Relaxed structures: Im-3m Ta(110) on Pnma CaZrO3(001)

6 cells of Ta(110) on 1 of CaZrO3(001), with [1-1-1] along [100]; the film is strained by +1.1% and −0.9% in the plane and +0.0% along its normal. The learned potential PET-MAD placed the film on the substrate, for up to three pairs of terminations. DFT then relaxed up to 6 Å on each side of the interface, with the rest of the substrate held and the rest of the film rigid, and the same atoms of each slab alone.

The interface (14 Ca, 42 O, 30 Ta and 14 Zr atoms), relaxed in r2SCAN+rVV10:
100
Lattice="5.7655 0 0 0 7.9986 0 0 0 43.2" pbc="T T F"
O 2.029 0.068 6.758
O 2.03 3.935 6.76
O 5.543 6.001 6.949
Ca 3.173 6.002 7.267
Ca 3.115 2.001 7.48
O 5.495 2.001 7.547
Zr 0.277 4.067 7.586
Zr 0.278 7.933 7.585
O 4.092 4.366 8.688
O 4.093 7.634 8.689
O 1.03 4.343 9.391
O 1.03 7.654 9.39
O 2.599 2 9.713
Zr 2.924 0.001 10.32
Zr 2.924 3.998 10.32
Ca 5.446 5.999 10.303
Ca 0.325 2 10.477
O 3.122 5.999 10.933
O 4.588 0.486 11.475
O 4.587 3.514 11.475
O 1.732 0.454 12.04
O 1.732 3.545 12.04
O 0.239 5.999 12.539
Zr 0 0 13.136
Ca 3.185 2 13.061
Zr 0 3.999 13.136
Ca 2.581 5.999 13.211
O 5.527 2 13.733
O 4.034 4.454 14.232
O 4.034 7.544 14.232
O 1.151 4.454 14.826
O 1.151 7.544 14.826
O 2.644 2 15.325
Ca 5.464 5.999 15.847
Zr 2.883 0 15.922
Zr 2.883 3.999 15.922
Ca 0.302 2 15.997
O 3.122 5.999 16.519
O 4.615 0.454 17.018
O 4.615 3.545 17.018
O 1.732 0.454 17.611
O 1.732 3.545 17.611
O 0.239 5.999 18.11
Ca 3.185 2 18.633
Zr 0 0 18.708
Zr 0 3.999 18.708
Ca 2.581 5.999 18.783
O 5.527 2 19.305
O 4.034 4.454 19.804
O 4.034 7.544 19.804
O 1.148 4.447 20.388
O 1.156 7.546 20.394
O 2.627 1.997 20.885
Ca 5.453 5.99 21.362
Zr 2.886 0.022 21.482
Zr 2.879 3.985 21.504
Ca 0.283 2.044 21.578
O 3.131 6 22.011
O 4.635 0.465 22.58
O 4.591 3.525 22.591
O 1.766 0.403 23.239
O 1.646 3.537 23.17
O 0.249 5.999 23.595
Ca 2.58 6.055 24.189
Ca 3.104 2.054 24.283
Zr 5.706 4.082 24.314
Zr 5.749 7.963 24.256
O 5.412 1.997 24.886
O 3.775 4.346 25.032
O 3.993 7.474 25.212
Ta 5.597 1.981 26.929
Ta 3.684 4.517 26.98
Ta 4.463 7.272 27.118
Ta 0.793 4.674 27.349
Ta 1.483 7.375 27.264
Ta 2.659 1.986 27.528
Ta 0.708 0.634 29.544
Ta 4.571 3.279 29.521
Ta 2.607 5.982 29.5
Ta 5.49 5.967 29.545
Ta 3.599 0.607 29.588
Ta 1.673 3.323 29.59
Ta 2.628 1.976 31.851
Ta 5.511 1.976 31.851
Ta 0.706 4.642 31.851
Ta 3.589 4.642 31.851
Ta 1.667 7.308 31.851
Ta 4.55 7.308 31.851
Ta 0.71 0.645 34.213
Ta 3.592 0.645 34.213
Ta 1.67 3.311 34.213
Ta 4.553 3.311 34.213
Ta 2.631 5.977 34.213
Ta 5.514 5.977 34.213
Ta 2.636 1.98 36.42
Ta 5.519 1.98 36.42
Ta 0.714 4.646 36.42
Ta 3.597 4.646 36.42
Ta 1.675 7.312 36.42
Ta 4.558 7.312 36.42

The slab of Pnma CaZrO3(001) alone (14 Ca, 42 O and 14 Zr atoms), relaxed in r2SCAN+rVV10:
70
Lattice="5.7655 0 0 0 7.9986 0 0 0 32" pbc="T T F"
O 2.029 0.068 6.835
O 2.03 3.935 6.838
O 5.543 6.001 7.026
Ca 3.173 6.002 7.344
Ca 3.115 2.001 7.558
O 5.495 2.001 7.624
Zr 0.277 4.067 7.664
Zr 0.278 7.933 7.663
O 4.092 4.366 8.766
O 4.093 7.634 8.767
O 1.03 4.343 9.469
O 1.03 7.654 9.468
O 2.599 2 9.791
Zr 2.924 0.001 10.397
Zr 2.924 3.998 10.398
Ca 5.446 5.999 10.381
Ca 0.325 2 10.555
O 3.122 5.999 11.01
O 4.588 0.486 11.552
O 4.587 3.514 11.553
O 1.732 0.454 12.117
O 1.732 3.545 12.117
O 0.239 5.999 12.616
Ca 3.185 2 13.139
Zr 0 0 13.213
Zr 0 3.999 13.213
Ca 2.581 5.999 13.289
O 5.527 2 13.811
O 4.034 4.454 14.31
O 4.034 7.544 14.31
O 1.151 4.454 14.903
O 1.151 7.544 14.903
O 2.644 2 15.402
Ca 5.464 5.999 15.925
Zr 2.883 0 15.999
Zr 2.883 3.999 15.999
Ca 0.302 2 16.075
O 3.122 5.999 16.597
O 4.615 0.454 17.096
O 4.615 3.545 17.096
O 1.732 0.454 17.689
O 1.732 3.545 17.689
O 0.239 5.999 18.188
Ca 3.185 2 18.71
Zr 0 0 18.785
Zr 0 3.999 18.785
Ca 2.581 5.999 18.86
O 5.527 2 19.383
O 4.034 4.454 19.882
O 4.034 7.544 19.882
O 1.177 4.485 20.454
O 1.177 7.513 20.455
O 2.653 2 20.995
Ca 5.444 5.998 21.448
Zr 2.849 -0.001 21.597
Ca 0.329 2 21.623
Zr 2.849 4 21.598
O 3.174 5.999 22.21
O 4.729 0.359 22.538
O 4.73 3.641 22.538
O 1.668 0.36 23.231
O 1.668 3.639 23.231
Zr 5.494 0.069 24.338
Zr 5.494 3.93 24.338
O 0.264 5.999 24.365
Ca 2.651 5.999 24.435
Ca 2.592 1.999 24.65
O 0.233 1.999 24.976
O 3.744 4.061 25.164
O 3.744 7.936 25.165

The strained slab of Im-3m Ta(110) alone (30 Ta atoms), relaxed in r2SCAN+rVV10:
30
Lattice="5.7655 0 0 0 7.9986 0 0 0 22.4" pbc="T T F"
Ta 2.627 1.952 6.659
Ta 5.51 1.952 6.659
Ta 0.705 4.618 6.659
Ta 3.588 4.618 6.659
Ta 1.666 7.284 6.659
Ta 4.549 7.284 6.659
Ta 0.705 0.619 8.884
Ta 3.588 0.619 8.884
Ta 1.666 3.285 8.884
Ta 4.549 3.285 8.884
Ta 2.627 5.951 8.884
Ta 5.51 5.951 8.884
Ta 2.627 1.952 11.202
Ta 5.51 1.952 11.202
Ta 0.705 4.618 11.202
Ta 3.588 4.618 11.202
Ta 1.666 7.284 11.202
Ta 4.549 7.284 11.202
Ta 0.709 0.622 13.564
Ta 3.592 0.622 13.564
Ta 1.67 3.288 13.564
Ta 4.553 3.288 13.564
Ta 2.631 5.954 13.564
Ta 5.514 5.954 13.564
Ta 2.635 1.957 15.771
Ta 5.518 1.957 15.771
Ta 0.714 4.623 15.771
Ta 3.596 4.623 15.771
Ta 1.675 7.289 15.771
Ta 4.557 7.289 15.771
